Relaxed structures: Fm-3m RbCl(110) on R-3m RbTmO2(0001)

4 cells of RbCl(110) on 12 of RbTmO2(0001), with [001] along [11-20]; the film is strained by +3.9% and −4.6% in the plane and +1.2% along its normal. The learned potential PET-MAD placed the film on the substrate, for up to three pairs of terminations. DFT then relaxed up to 6 Å on each side of the interface, with the rest of the substrate held and the rest of the film rigid, and the same atoms of each slab alone.

The interface (32 Cl, 72 O, 68 Rb and 36 Tm atoms), relaxed in r2SCAN+rVV10:
208
Lattice="-3.4033 5.8946 0 -15.3147 -8.842 0 0 0 51.2" pbc="T T F"
Rb -13.739 -5.97 6.513
Rb -15.441 -3.022 6.513
Rb -8.634 -3.022 6.513
Rb -10.336 -0.075 6.513
Rb -3.53 -0.075 6.513
Rb -5.231 2.872 6.513
O -11.975 -6.911 8.361
O -13.677 -3.964 8.361
O -6.87 -3.964 8.361
O -8.572 -1.017 8.361
O -1.765 -1.017 8.361
O -3.467 1.931 8.361
O -15.275 -6.85 8.466
O -16.976 -3.903 8.466
O -10.17 -3.903 8.466
O -11.871 -0.955 8.466
O -5.065 -0.956 8.466
O -6.766 1.992 8.466
Tm -11.906 -4.907 9.472
Tm -13.608 -1.96 9.472
Tm -6.802 -1.96 9.472
Tm -8.503 0.988 9.472
Tm -1.697 0.988 9.472
Tm -3.398 3.935 9.472
Tm -13.626 -7.865 9.62
Tm -15.328 -4.917 9.62
Tm -8.521 -4.917 9.62
Tm -10.223 -1.97 9.62
Tm -3.417 -1.97 9.62
Tm -5.118 0.977 9.62
O -10.248 -5.914 10.712
O -11.949 -2.966 10.712
O -5.143 -2.966 10.712
O -6.845 -0.019 10.712
O -0.038 -0.019 10.712
O -1.74 2.928 10.712
O -13.591 -5.878 10.764
O -15.293 -2.931 10.764
O -8.486 -2.931 10.764
O -10.188 0.017 10.764
O -3.381 0.017 10.764
O -5.083 2.964 10.764
Rb -15.315 -6.877 12.816
Rb -11.911 -6.877 12.816
Rb -17.016 -3.93 12.816
Rb -13.613 -3.93 12.816
Rb -10.21 -3.93 12.816
Rb -6.807 -3.93 12.816
Rb -11.912 -0.982 12.816
Rb -8.508 -0.982 12.816
Rb -5.105 -0.982 12.816
Rb -1.702 -0.982 12.816
Rb -6.806 1.965 12.816
Rb -3.403 1.965 12.816
O -13.613 -7.86 14.923
O -15.315 -4.912 14.923
O -11.912 -4.912 14.923
O -8.508 -4.912 14.923
O -13.613 -1.965 14.923
O -10.21 -1.965 14.923
O -6.806 -1.965 14.923
O -3.403 -1.965 14.923
O -8.508 0.982 14.923
O -5.105 0.982 14.923
O -1.702 0.982 14.923
O -3.403 3.93 14.923
Tm -13.613 -5.895 16.046
Tm -10.21 -5.895 16.046
Tm -15.315 -2.947 16.046
Tm -11.912 -2.947 16.046
Tm -8.508 -2.947 16.046
Tm -5.105 -2.947 16.046
Tm -10.21 0 16.046
Tm -6.806 0 16.046
Tm -3.403 0 16.046
Tm 0 0 16.046
Tm -5.105 2.947 16.046
Tm -1.702 2.947 16.046
O -15.315 -6.877 17.169
O -11.911 -6.877 17.169
O -17.016 -3.93 17.169
O -13.613 -3.93 17.169
O -10.21 -3.93 17.169
O -6.807 -3.93 17.169
O -11.912 -0.982 17.169
O -8.508 -0.982 17.169
O -5.105 -0.982 17.169
O -1.702 -0.982 17.169
O -6.806 1.965 17.169
O -3.403 1.965 17.169
Rb -13.613 -7.86 19.276
Rb -15.315 -4.912 19.276
Rb -11.912 -4.912 19.276
Rb -8.508 -4.912 19.276
Rb -13.613 -1.965 19.276
Rb -10.21 -1.965 19.276
Rb -6.806 -1.965 19.276
Rb -3.403 -1.965 19.276
Rb -8.508 0.982 19.276
Rb -5.105 0.982 19.276
Rb -1.702 0.982 19.276
Rb -3.403 3.93 19.276
O -3.432 -0.013 21.346
O -5.13 2.929 21.345
O -15.274 -8.819 21.404
O -16.979 -5.873 21.41
O -13.637 -5.904 21.367
O -10.179 -5.877 21.404
O -15.334 -2.963 21.366
O -8.538 -2.957 21.364
O -11.885 -2.93 21.411
O -5.08 -2.932 21.401
O -10.234 -0.02 21.366
O -6.787 0.011 21.41
Tm -11.896 -6.868 22.435
Tm -6.796 -3.922 22.438
Tm -1.687 -0.974 22.414
Tm -3.393 1.97 22.432
Tm -13.603 -3.924 22.457
Tm -8.502 -0.979 22.463
Tm -15.327 -6.883 22.583
Tm -17.029 -3.939 22.576
Tm -10.227 -3.938 22.569
Tm -11.928 -0.993 22.572
Tm -5.128 -0.994 22.565
Tm -6.827 1.951 22.564
O -1.746 0.953 23.545
O -3.45 3.906 23.545
O -11.947 -4.933 23.565
O -8.45 -4.879 23.648
O -13.653 -1.988 23.574
O -6.854 -1.994 23.572
O -3.341 -1.929 23.63
O -8.555 0.958 23.57
O -13.545 -7.819 23.656
O -15.257 -4.88 23.695
O -10.169 -1.939 23.692
O -5.053 1.012 23.653
Rb -3.272 0.017 25.404
Rb -10.158 0.115 25.449
Rb -5.024 3.05 25.405
Rb -13.427 -5.863 25.463
Rb -8.412 -2.969 25.459
Rb -15.236 -2.825 25.454
Rb -11.831 -2.785 27.674
Cl -10.14 -5.737 27.976
Rb -7.803 -0.531 28.143
Cl -13.922 -8.02 28.222
Rb -15.766 -5.156 28.186
Cl -6.272 -3.581 28.193
Cl -5.822 4.487 28.392
Rb -4.121 1.536 28.475
Cl -13.701 -3.909 30.285
Cl -9.915 -1.717 30.269
Rb -11.95 -6.829 30.396
Rb -8.275 -4.698 30.381
Rb -4.413 -2.517 30.547
Rb -0.468 -0.247 30.557
Cl -6.075 0.451 30.572
Cl -2.204 2.679 30.577
Cl -13.942 -7.977 32.879
Cl -10.114 -5.766 32.879
Rb -15.644 -5.029 32.879
Cl -6.285 -3.556 32.879
Rb -11.815 -2.819 32.879
Cl -2.456 -1.345 32.879
Rb -7.987 -0.608 32.879
Rb -4.158 1.602 32.879
Rb -12.028 -6.871 35.225
Rb -8.199 -4.661 35.225
Cl -13.73 -3.924 35.225
Rb -4.371 -2.45 35.225
Cl -9.901 -1.714 35.225
Rb -0.542 -0.24 35.225
Cl -6.072 0.497 35.225
Cl -2.244 2.708 35.225
Cl -13.942 -7.977 37.571
Cl -10.114 -5.766 37.571
Rb -15.644 -5.029 37.571
Cl -6.285 -3.556 37.571
Rb -11.815 -2.819 37.571
Cl -2.456 -1.345 37.571
Rb -7.987 -0.608 37.571
Rb -4.158 1.602 37.571
Rb -12.028 -6.871 39.916
Rb -8.199 -4.661 39.916
Cl -13.73 -3.924 39.916
Rb -4.371 -2.45 39.916
Cl -9.901 -1.714 39.916
Rb -0.542 -0.24 39.916
Cl -6.072 0.497 39.916
Cl -2.244 2.708 39.916
Cl -13.946 -7.976 42.341
Cl -10.117 -5.765 42.341
Rb -15.639 -5.027 42.331
Cl -6.288 -3.555 42.341
Rb -11.811 -2.816 42.331
Cl -2.46 -1.344 42.341
Rb -7.982 -0.606 42.331
Rb -4.153 1.605 42.331
Rb -12.036 -6.874 44.589
Rb -8.207 -4.663 44.589
Cl -13.721 -3.92 44.615
Rb -4.378 -2.453 44.589
Cl -9.892 -1.709 44.615
Rb -0.549 -0.243 44.589
Cl -6.063 0.501 44.615
Cl -2.235 2.712 44.615

The strained slab of Fm-3m RbCl(110) alone (32 Cl and 32 Rb atoms), relaxed in r2SCAN+rVV10:
64
Lattice="-3.4033 5.8946 0 -15.3147 -8.842 0 0 0 30.24" pbc="T T F"
Cl -14.047 -7.804 6.904
Rb -15.761 -4.862 6.934
Cl -6.393 -3.361 6.911
Rb -11.726 -3.005 6.933
Rb -8.094 -0.434 6.946
Cl -13.415 -0.052 6.905
Rb -4.05 1.39 6.937
Cl -5.73 4.323 6.902
Rb -12.031 -6.879 9.188
Rb -8.2 -4.668 9.187
Cl -13.739 -3.929 9.183
Rb -4.361 -2.465 9.187
Cl -9.907 -1.72 9.184
Rb -0.541 -0.259 9.186
Cl -6.071 0.48 9.191
Cl -2.245 2.69 9.186
Cl -13.944 -7.986 11.603
Cl -10.116 -5.776 11.603
Rb -15.646 -5.039 11.603
Cl -6.287 -3.565 11.603
Rb -11.817 -2.829 11.603
Cl -2.458 -1.355 11.603
Rb -7.988 -0.618 11.603
Rb -4.16 1.592 11.603
Rb -12.03 -6.881 13.948
Rb -8.201 -4.671 13.948
Cl -13.731 -3.934 13.948
Rb -4.372 -2.46 13.948
Cl -9.903 -1.723 13.948
Rb -0.544 -0.25 13.948
Cl -6.074 0.487 13.948
Cl -2.245 2.698 13.948
Cl -13.944 -7.986 16.294
Cl -10.116 -5.776 16.294
Rb -15.646 -5.039 16.294
Cl -6.287 -3.565 16.294
Rb -11.817 -2.829 16.294
Cl -2.458 -1.355 16.294
Rb -7.988 -0.618 16.294
Rb -4.16 1.592 16.294
Rb -12.03 -6.881 18.64
Rb -8.201 -4.671 18.64
Cl -13.731 -3.934 18.64
Rb -4.372 -2.46 18.64
Cl -9.903 -1.723 18.64
Rb -0.544 -0.25 18.64
Cl -6.074 0.487 18.64
Cl -2.245 2.698 18.64
Cl -13.948 -7.985 21.065
Cl -10.119 -5.775 21.065
Rb -15.641 -5.037 21.055
Cl -6.29 -3.564 21.065
Rb -11.812 -2.826 21.055
Cl -2.462 -1.354 21.065
Rb -7.984 -0.616 21.055
Rb -4.155 1.595 21.055
Rb -12.038 -6.884 23.312
Rb -8.209 -4.673 23.312
Cl -13.723 -3.929 23.338
Rb -4.38 -2.463 23.312
Cl -9.894 -1.719 23.338
Rb -0.551 -0.252 23.312
Cl -6.065 0.492 23.338
Cl -2.236 2.702 23.338
